Relaxed structures: Fm-3m Rb2TeCl6(110) on P4mm BaTiO3(110)

1 cell of Rb2TeCl6(110) on 3 of BaTiO3(110), with [1-10] along [1-11]; the film is strained by −2.5% and −4.0% in the plane and +3.1% along its normal. The learned potential PET-MAD placed the film on the substrate, for up to three pairs of terminations. DFT then relaxed up to 6 Å on each side of the interface, with the rest of the substrate held and the rest of the film rigid, and the same atoms of each slab alone.

The interface (21 Ba, 36 Cl, 63 O, 12 Rb, 6 Te and 21 Ti atoms), relaxed in r2SCAN+rVV10:
159
Lattice="4.0379 5.6231 0 -8.0758 5.6231 0 0 0 56" pbc="T T F"
O -6.103 7.019 6.679
O -2.065 7.019 6.679
O 1.973 7.019 6.679
Ba -4.04 5.618 7.7
Ba -0.002 5.618 7.7
Ba -4.04 11.241 7.7
Ti -1.979 2.592 7.943
O -4.111 2.929 7.862
O -0.074 2.929 7.862
Ti -6.017 8.215 7.943
Ti -1.979 8.215 7.943
O -4.111 8.552 7.862
O -6.12 4.353 9.186
O -2.082 4.353 9.186
O 1.956 4.353 9.186
O -2.053 1.456 9.349
O -6.091 7.079 9.349
O -2.053 7.079 9.349
Ba 0.016 2.79 10.699
Ti -5.972 5.542 10.655
Ti -1.935 5.542 10.655
Ti 2.103 5.542 10.655
O -4.129 5.612 10.653
O -0.091 5.612 10.653
O 3.947 5.612 10.653
Ba -4.022 8.413 10.699
Ba 0.016 8.413 10.699
O -2.063 4.217 12.081
O 1.974 4.217 12.081
O -6.101 7.029 12.081
O -2.063 7.029 12.081
O 1.974 7.029 12.081
O -2.063 9.841 12.081
Ti -1.951 2.812 13.487
O -0.085 2.812 13.487
Ba -8.063 5.623 13.487
Ba -4.025 5.623 13.487
Ba 0.013 5.623 13.487
Ti -5.989 8.435 13.487
O -4.123 8.435 13.487
Ti -1.951 8.435 13.487
O -0.085 8.435 13.487
O -2.063 4.217 14.893
O 1.974 4.217 14.893
O -6.101 7.029 14.893
O -2.063 7.029 14.893
O 1.974 7.029 14.893
O -2.063 9.841 14.893
Ba -4.025 2.812 16.299
Ba 0.013 2.812 16.299
Ti -5.989 5.623 16.299
O -4.123 5.623 16.299
Ti -1.951 5.623 16.299
O -0.085 5.623 16.299
Ti 2.087 5.623 16.299
O 3.953 5.623 16.299
Ba -4.025 8.435 16.299
O -2.063 4.217 17.704
O 1.974 4.217 17.704
O -6.101 7.029 17.704
O -2.063 7.029 17.704
O 1.974 7.029 17.704
O -2.063 9.841 17.704
Ti -1.951 2.812 19.11
O -0.085 2.812 19.11
Ba -8.063 5.623 19.11
Ba -4.025 5.623 19.11
Ba 0.013 5.623 19.11
Ti -5.989 8.435 19.11
O -4.123 8.435 19.11
Ti -1.951 8.435 19.11
O -0.085 8.435 19.11
O -2.077 1.471 20.515
O -2.064 4.239 20.545
O 1.976 4.25 20.524
O -2.068 7.015 20.511
O -6.096 7.062 20.475
O -2.059 9.819 20.545
Ba -4.024 2.832 21.892
Ba 0.037 2.803 21.907
Ti 2.107 5.546 21.936
Ti -1.943 5.628 21.859
O -0.105 5.652 21.922
O 3.945 5.652 21.935
Ba -4.049 8.441 21.923
Ti -5.98 5.606 22.006
O -4.116 5.619 21.962
O -6.106 7.111 23.217
O 1.933 4.346 23.329
O -2.058 7.042 23.259
O -2.021 4.275 23.44
O -6.149 4.388 23.442
O 1.968 7.063 23.394
Ti -1.954 2.793 24.587
O -4.121 2.931 24.613
Ti -1.962 8.27 24.618
O -4.111 8.496 24.647
O -0.131 2.772 24.732
Ba 0.041 5.674 24.778
Ti -5.954 8.207 24.786
Ba -3.974 5.596 24.94
Ba 4.01 5.627 24.945
O -6.011 6.846 25.861
O -2.098 7.21 25.977
O -2.399 1.672 26.279
Cl 1.959 4.167 26.668
Cl -1.618 4.479 26.92
Cl -4.644 3.8 27.954
Te -2.423 2.292 28.065
Cl -0.31 0.903 28.423
Rb -2.865 6.998 28.615
Cl 0.199 6.225 29.199
Rb 1.401 3.378 29.578
Cl -1.619 3.294 30.763
Cl -3.339 9.481 30.805
Cl -5.271 6.415 30.941
Cl -2.096 6.582 32.593
Rb -0.258 1.011 32.703
Rb -4.129 3.724 32.669
Te -4.187 7.976 32.688
Cl 1.771 3.805 32.78
Cl -1.155 3.792 34.55
Cl -5.201 6.547 34.508
Cl 0.859 6.543 34.548
Cl -3.176 9.419 34.504
Cl -0.097 0.901 36.378
Te -2.169 2.357 36.377
Rb 1.887 3.745 36.38
Cl -4.234 3.824 36.373
Rb -2.184 6.603 36.379
Cl -1.157 3.796 38.203
Cl -5.197 6.543 38.247
Cl 0.856 6.547 38.207
Cl -3.174 9.415 38.248
Rb -0.165 0.98 40.077
Rb -4.17 3.745 40.078
Cl 1.823 3.824 40.071
Cl -2.116 6.524 40.077
Te -4.188 7.981 40.075
Cl -1.155 3.792 41.947
Cl -5.201 6.547 41.905
Cl 0.859 6.543 41.945
Cl -3.176 9.419 41.901
Cl -0.086 0.913 43.753
Te -2.168 2.358 43.766
Rb 1.928 3.72 43.804
Cl -4.246 3.805 43.75
Rb -2.224 6.624 43.803
Cl -1.152 3.786 45.623
Cl 0.857 6.555 45.63
Cl -5.19 6.574 45.667
Cl -3.176 9.379 45.668
Rb -0.041 0.904 47.249
Rb -4.29 3.814 47.267
Cl 1.808 3.83 47.557
Cl -2.095 6.509 47.566
Te -4.184 7.979 47.623
Cl -5.242 6.492 49.309
Cl -3.136 9.474 49.305

The strained slab of Fm-3m Rb2TeCl6(110) alone (36 Cl, 12 Rb and 6 Te atoms), relaxed in r2SCAN+rVV10:
54
Lattice="4.0379 5.6231 0 -8.0758 5.6231 0 0 0 35.84" pbc="T T F"
Cl -1.09 3.858 6.854
Cl 0.836 6.495 6.856
Te -2.143 2.364 8.53
Cl -0.06 0.893 8.587
Cl -4.224 3.835 8.595
Rb 1.792 3.814 8.889
Rb -2.039 6.538 8.899
Cl -1.128 3.776 10.483
Cl -5.184 6.549 10.537
Cl 0.884 6.574 10.485
Cl -3.141 9.426 10.539
Rb -0.191 1.015 12.327
Rb -4.094 3.715 12.329
Cl 1.837 3.811 12.394
Cl -2.085 6.541 12.397
Te -4.163 7.987 12.386
Cl -1.131 3.799 14.244
Cl 0.884 6.549 14.242
Cl -5.176 6.553 14.203
Cl -3.151 9.425 14.198
Cl -0.073 0.907 16.073
Te -2.145 2.364 16.071
Cl -4.21 3.83 16.067
Rb 1.911 3.751 16.074
Rb -2.16 6.609 16.073
Cl -1.133 3.802 17.897
Cl -5.173 6.549 17.941
Cl 0.88 6.553 17.901
Cl -3.15 9.422 17.943
Rb -0.141 0.986 19.771
Rb -4.146 3.751 19.772
Cl 1.847 3.83 19.765
Cl -2.092 6.53 19.771
Te -4.163 7.987 19.77
Cl -1.131 3.799 21.641
Cl 0.884 6.549 21.639
Cl -5.176 6.553 21.599
Cl -3.151 9.425 21.595
Cl -0.062 0.919 23.447
Cl -4.222 3.811 23.445
Te -2.143 2.364 23.46
Rb 1.952 3.726 23.498
Rb -2.2 6.63 23.497
Cl -1.128 3.792 25.318
Cl 0.881 6.561 25.325
Cl -5.166 6.58 25.361
Cl -3.152 9.385 25.362
Rb -0.017 0.91 26.944
Rb -4.266 3.82 26.961
Cl 1.832 3.836 27.251
Cl -2.07 6.516 27.26
Te -4.16 7.985 27.317
Cl -5.218 6.498 29.003
Cl -3.111 9.48 28.999
